Relaxed structures from a DFT study of the step SiH2Cl2(g) → SiHCl2* + H* (at the two atoms of one dimer (bare Si and bare C)) on clean Si(001)-2×1

They can include metastable forms, forms that only their symmetry keeps from distorting, and reference structures, such as a clean host or a free molecule. Many lattices were held, and may come from another functional. Learned potentials proposed many of the starting structures, and made any amorphous part.

A slab (1 C, 2 Cl, 34 H and 112 Si atoms), relaxed in r2SCAN+rVV10 with the first 64 atoms held:
149
Lattice="15.3748 0 0 0 15.3748 0 0 0 21" pbc="T T F"
H 1.922 0.789 4.75
H 5.766 0.789 4.75
H 9.609 0.789 4.75
H 13.453 0.789 4.75
H 1.922 3.055 4.75
H 5.766 3.055 4.75
H 9.609 3.055 4.75
H 13.453 3.055 4.75
H 1.922 4.633 4.75
H 5.766 4.633 4.75
H 9.609 4.633 4.75
H 13.453 4.633 4.75
H 1.922 6.899 4.75
H 5.766 6.899 4.75
H 9.609 6.899 4.75
H 13.453 6.899 4.75
H 1.922 8.476 4.75
H 5.766 8.476 4.75
H 9.609 8.476 4.75
H 13.453 8.476 4.75
H 1.922 10.742 4.75
H 5.766 10.742 4.75
H 9.609 10.742 4.75
H 13.453 10.742 4.75
H 1.922 12.32 4.75
H 5.766 12.32 4.75
H 9.609 12.32 4.75
H 13.453 12.32 4.75
H 1.922 14.586 4.75
H 5.766 14.586 4.75
H 9.609 14.586 4.75
H 13.453 14.586 4.75
Si 1.922 1.922 5.718
Si 5.766 1.922 5.718
Si 9.609 1.922 5.718
Si 13.453 1.922 5.718
Si 1.922 5.766 5.718
Si 5.766 5.766 5.718
Si 9.609 5.766 5.718
Si 13.453 5.766 5.718
Si 1.922 9.609 5.718
Si 5.766 9.609 5.718
Si 9.609 9.609 5.718
Si 13.453 9.609 5.718
Si 1.922 13.453 5.718
Si 5.766 13.453 5.718
Si 9.609 13.453 5.718
Si 13.453 13.453 5.718
Si 0 1.922 7.077
Si 3.844 1.922 7.077
Si 7.687 1.922 7.077
Si 11.531 1.922 7.077
Si 0 5.766 7.077
Si 3.844 5.766 7.077
Si 7.687 5.766 7.077
Si 11.531 5.766 7.077
Si 0 9.609 7.077
Si 3.844 9.609 7.077
Si 7.687 9.609 7.077
Si 11.531 9.609 7.077
Si 0 13.453 7.077
Si 3.844 13.453 7.077
Si 7.687 13.453 7.077
Si 11.531 13.453 7.077
Si 3.909 0 8.433
Si 7.678 0 8.442
Si 11.589 0 8.437
Si 15.353 0 8.441
Si 3.869 3.848 8.444
Si 7.625 3.844 8.433
Si 11.558 3.842 8.428
Si 15.307 3.849 8.44
Si 3.905 7.687 8.432
Si 7.639 7.687 8.406
Si 11.598 7.687 8.414
Si 15.373 7.687 8.424
Si 3.869 11.527 8.444
Si 7.625 11.531 8.433
Si 11.558 11.533 8.428
Si 15.307 11.525 8.44
Si 9.615 7.687 9.611
Si 1.952 0 9.689
Si 9.644 0 9.712
Si 1.892 3.846 9.691
Si 9.593 3.818 9.672
Si 1.956 7.688 9.695
Si 1.892 11.528 9.691
Si 9.593 11.556 9.671
Si 5.796 0 9.895
Si 13.47 0 9.901
Si 5.751 3.859 9.913
Si 13.413 3.86 9.909
Si 5.788 7.687 9.893
Si 13.492 7.688 9.858
Si 5.75 11.516 9.912
Si 13.412 11.516 9.909
Si 9.553 5.769 10.914
Si 9.553 9.606 10.914
Si 1.921 1.923 11.014
Si 9.613 1.926 11.035
Si 1.918 5.765 11.022
Si 1.918 9.609 11.022
Si 9.613 13.448 11.034
Si 1.921 13.452 11.014
Si 5.769 1.925 11.305
Si 13.445 1.931 11.308
Si 5.797 5.791 11.33
Si 13.428 5.813 11.306
Si 5.797 9.584 11.329
Si 13.427 9.562 11.305
Si 5.769 13.45 11.305
Si 13.445 13.444 11.309
Si 11.317 6.031 12.44
Si 11.316 9.344 12.44
Si 3.735 1.82 12.55
Si 0.105 2.031 12.549
Si 7.877 5.74 12.541
Si 7.877 9.635 12.542
Si 0.105 13.343 12.548
Si 3.734 13.557 12.55
Si 11.42 1.884 12.571
Si 7.797 2.035 12.56
Si 0.093 5.669 12.554
Si 3.743 5.878 12.557
Si 3.744 9.498 12.556
Si 0.092 9.705 12.554
Si 7.797 13.338 12.559
Si 11.419 13.491 12.571
Si 0.985 0 13.283
Si 8.673 -0.001 13.286
Si 2.851 3.851 13.285
Si 10.516 3.96 13.317
Si 0.992 7.687 13.294
Si 10.515 11.416 13.317
Si 2.851 11.525 13.285
C 10.776 7.688 13.354
Si 8.787 7.687 13.581
Si 3.21 0.001 14.002
Si 10.892 0 13.972
Si 0.622 3.847 14.006
Si 8.298 3.888 13.973
Si 3.214 7.688 14.017
Si 0.621 11.526 14.005
Si 8.297 11.486 13.974
H 13.123 7.685 14.793
Si 11.655 7.687 14.987
H 8.561 7.687 15.054
Cl 11.197 6.035 16.115
Cl 11.2 9.34 16.115

A slab (1 C, 2 Cl, 34 H and 112 Si atoms), relaxed in rev-vdW-DF2 with the first 64 atoms held:
149
Lattice="15.3748 0 0 0 15.3748 0 0 0 21" pbc="T T F"
H 1.922 0.789 4.75
H 5.766 0.789 4.75
H 9.609 0.789 4.75
H 13.453 0.789 4.75
H 1.922 3.055 4.75
H 5.766 3.055 4.75
H 9.609 3.055 4.75
H 13.453 3.055 4.75
H 1.922 4.633 4.75
H 5.766 4.633 4.75
H 9.609 4.633 4.75
H 13.453 4.633 4.75
H 1.922 6.899 4.75
H 5.766 6.899 4.75
H 9.609 6.899 4.75
H 13.453 6.899 4.75
H 1.922 8.476 4.75
H 5.766 8.476 4.75
H 9.609 8.476 4.75
H 13.453 8.476 4.75
H 1.922 10.742 4.75
H 5.766 10.742 4.75
H 9.609 10.742 4.75
H 13.453 10.742 4.75
H 1.922 12.32 4.75
H 5.766 12.32 4.75
H 9.609 12.32 4.75
H 13.453 12.32 4.75
H 1.922 14.586 4.75
H 5.766 14.586 4.75
H 9.609 14.586 4.75
H 13.453 14.586 4.75
Si 1.922 1.922 5.718
Si 5.766 1.922 5.718
Si 9.609 1.922 5.718
Si 13.453 1.922 5.718
Si 1.922 5.766 5.718
Si 5.766 5.766 5.718
Si 9.609 5.766 5.718
Si 13.453 5.766 5.718
Si 1.922 9.609 5.718
Si 5.766 9.609 5.718
Si 9.609 9.609 5.718
Si 13.453 9.609 5.718
Si 1.922 13.453 5.718
Si 5.766 13.453 5.718
Si 9.609 13.453 5.718
Si 13.453 13.453 5.718
Si 0 1.922 7.077
Si 3.844 1.922 7.077
Si 7.687 1.922 7.077
Si 11.531 1.922 7.077
Si 0 5.766 7.077
Si 3.844 5.766 7.077
Si 7.687 5.766 7.077
Si 11.531 5.766 7.077
Si 0 9.609 7.077
Si 3.844 9.609 7.077
Si 7.687 9.609 7.077
Si 11.531 9.609 7.077
Si 0 13.453 7.077
Si 3.844 13.453 7.077
Si 7.687 13.453 7.077
Si 11.531 13.453 7.077
Si 3.909 0 8.445
Si 11.589 0 8.45
Si 7.623 3.843 8.445
Si 11.558 3.841 8.439
Si 0 7.687 8.435
Si 3.905 7.687 8.445
Si 7.637 7.687 8.417
Si 11.599 7.687 8.426
Si 7.623 11.532 8.445
Si 11.558 11.533 8.438
Si 7.68 0 8.454
Si 15.353 0 8.452
Si 3.869 3.848 8.455
Si 15.307 3.849 8.453
Si 3.869 11.526 8.455
Si 15.306 11.525 8.453
Si 9.613 7.688 9.633
Si 1.951 0 9.714
Si 9.644 0 9.74
Si 1.893 3.847 9.716
Si 9.593 3.813 9.693
Si 1.955 7.688 9.721
Si 1.893 11.528 9.716
Si 9.593 11.561 9.693
Si 5.798 0 9.914
Si 13.471 0 9.921
Si 5.749 3.86 9.933
Si 13.412 3.859 9.928
Si 5.788 7.687 9.914
Si 13.495 7.688 9.876
Si 5.749 11.515 9.933
Si 13.411 11.517 9.928
Si 9.547 5.765 10.943
Si 9.547 9.61 10.943
Si 1.92 13.452 11.05
Si 1.92 1.923 11.051
Si 9.612 1.927 11.075
Si 1.917 5.765 11.059
Si 1.917 9.61 11.06
Si 9.612 13.448 11.073
Si 5.769 1.925 11.331
Si 13.444 1.931 11.336
Si 13.431 5.812 11.33
Si 13.43 9.564 11.33
Si 5.769 13.45 11.332
Si 13.444 13.444 11.337
Si 5.797 5.791 11.36
Si 5.797 9.584 11.359
Si 11.32 6.029 12.469
Si 11.32 9.347 12.47
Si 3.74 1.81 12.593
Si 11.424 1.878 12.619
Si 0.098 2.04 12.592
Si 7.789 2.046 12.606
Si 0.087 5.658 12.599
Si 7.875 5.73 12.585
Si 3.747 5.887 12.602
Si 3.747 9.49 12.602
Si 7.874 9.644 12.585
Si 0.086 9.715 12.599
Si 0.099 13.333 12.592
Si 7.789 13.328 12.605
Si 11.423 13.498 12.618
Si 3.74 13.567 12.593
Si 0.986 0 13.327
Si 8.672 -0.001 13.33
Si 2.849 3.85 13.33
Si 0.991 7.687 13.34
Si 2.85 11.527 13.33
Si 10.509 3.959 13.37
C 10.782 7.688 13.389
Si 10.507 11.416 13.37
Si 8.786 7.687 13.623
Si 3.227 0.001 14.091
Si 10.907 0 14.065
Si 0.603 3.846 14.095
Si 8.272 3.89 14.068
Si 3.228 7.689 14.106
Si 0.604 11.528 14.094
Si 8.27 11.484 14.069
H 13.157 7.688 14.83
Si 11.676 7.687 15.022
H 8.563 7.687 15.111
Cl 11.217 6.017 16.158
Cl 11.216 9.356 16.159

A slab (1 C, 2 Cl, 34 H and 112 Si atoms), relaxed in PBEsol with the first 64 atoms held:
149
Lattice="15.3748 0 0 0 15.3748 0 0 0 21" pbc="T T F"
H 1.922 0.789 4.75
H 5.766 0.789 4.75
H 9.609 0.789 4.75
H 13.453 0.789 4.75
H 1.922 3.055 4.75
H 5.766 3.055 4.75
H 9.609 3.055 4.75
H 13.453 3.055 4.75
H 1.922 4.633 4.75
H 5.766 4.633 4.75
H 9.609 4.633 4.75
H 13.453 4.633 4.75
H 1.922 6.899 4.75
H 5.766 6.899 4.75
H 9.609 6.899 4.75
H 13.453 6.899 4.75
H 1.922 8.476 4.75
H 5.766 8.476 4.75
H 9.609 8.476 4.75
H 13.453 8.476 4.75
H 1.922 10.742 4.75
H 5.766 10.742 4.75
H 9.609 10.742 4.75
H 13.453 10.742 4.75
H 1.922 12.32 4.75
H 5.766 12.32 4.75
H 9.609 12.32 4.75
H 13.453 12.32 4.75
H 1.922 14.586 4.75
H 5.766 14.586 4.75
H 9.609 14.586 4.75
H 13.453 14.586 4.75
Si 1.922 1.922 5.718
Si 5.766 1.922 5.718
Si 9.609 1.922 5.718
Si 13.453 1.922 5.718
Si 1.922 5.766 5.718
Si 5.766 5.766 5.718
Si 9.609 5.766 5.718
Si 13.453 5.766 5.718
Si 1.922 9.609 5.718
Si 5.766 9.609 5.718
Si 9.609 9.609 5.718
Si 13.453 9.609 5.718
Si 1.922 13.453 5.718
Si 5.766 13.453 5.718
Si 9.609 13.453 5.718
Si 13.453 13.453 5.718
Si 0 1.922 7.077
Si 3.844 1.922 7.077
Si 7.687 1.922 7.077
Si 11.531 1.922 7.077
Si 0 5.766 7.077
Si 3.844 5.766 7.077
Si 7.687 5.766 7.077
Si 11.531 5.766 7.077
Si 0 9.609 7.077
Si 3.844 9.609 7.077
Si 7.687 9.609 7.077
Si 11.531 9.609 7.077
Si 0 13.453 7.077
Si 3.844 13.453 7.077
Si 7.687 13.453 7.077
Si 11.531 13.453 7.077
Si 3.913 0 8.433
Si 7.68 0 8.441
Si 11.592 0 8.438
Si 15.352 0 8.439
Si 3.87 3.849 8.443
Si 7.618 3.844 8.433
Si 11.56 3.841 8.425
Si 15.302 3.849 8.44
Si 0.001 7.687 8.423
Si 3.912 7.687 8.432
Si 7.637 7.687 8.405
Si 11.606 7.687 8.414
Si 3.87 11.526 8.443
Si 7.618 11.531 8.433
Si 11.559 11.533 8.425
Si 15.301 11.525 8.441
Si 9.617 7.688 9.608
Si 1.953 0 9.687
Si 9.644 0 9.715
Si 1.891 3.847 9.69
Si 9.592 3.81 9.666
Si 1.96 7.688 9.695
Si 1.891 11.528 9.69
Si 9.592 11.564 9.665
Si 5.8 0 9.892
Si 13.473 0.001 9.901
Si 5.747 3.86 9.914
Si 13.409 3.86 9.908
Si 5.793 7.688 9.894
Si 13.499 7.688 9.857
Si 5.746 11.515 9.914
Si 13.408 11.516 9.909
Si 9.55 5.762 10.907
Si 9.55 9.613 10.908
Si 1.92 1.923 11.016
Si 9.61 1.925 11.04
Si 1.919 5.766 11.025
Si 1.919 9.61 11.026
Si 9.61 13.45 11.038
Si 1.92 13.452 11.015
Si 5.767 1.924 11.298
Si 13.443 1.932 11.303
Si 5.801 5.791 11.328
Si 13.43 5.812 11.3
Si 5.801 9.584 11.328
Si 13.429 9.564 11.3
Si 13.443 13.444 11.304
Si 5.768 13.451 11.299
Si 11.32 6.037 12.429
Si 11.32 9.338 12.43
Si 3.738 1.802 12.546
Si 0.1 2.048 12.545
Si 7.879 5.724 12.541
Si 7.879 9.65 12.542
Si 0.101 13.326 12.544
Si 3.737 13.576 12.546
Si 11.42 1.874 12.569
Si 7.789 2.053 12.557
Si 0.091 5.65 12.552
Si 3.748 5.896 12.554
Si 3.749 9.481 12.554
Si 0.09 9.723 12.552
Si 7.79 13.32 12.556
Si 11.419 13.502 12.568
Si 0.998 0 13.231
Si 8.682 -0.001 13.229
Si 2.841 3.852 13.235
Si 1.003 7.687 13.247
Si 2.841 11.526 13.234
Si 10.496 3.961 13.275
C 10.772 7.687 13.331
Si 10.494 11.414 13.275
Si 8.793 7.687 13.557
Si 3.206 0.002 14.027
Si 10.886 0 13.989
Si 0.627 3.847 14.028
Si 8.289 3.887 14.001
Si 3.211 7.689 14.04
Si 0.628 11.528 14.027
Si 8.288 11.487 14.003
H 13.109 7.686 14.823
H 8.577 7.686 15.047
Si 11.622 7.686 14.983
Cl 11.136 6.025 16.097
Cl 11.138 9.347 16.098
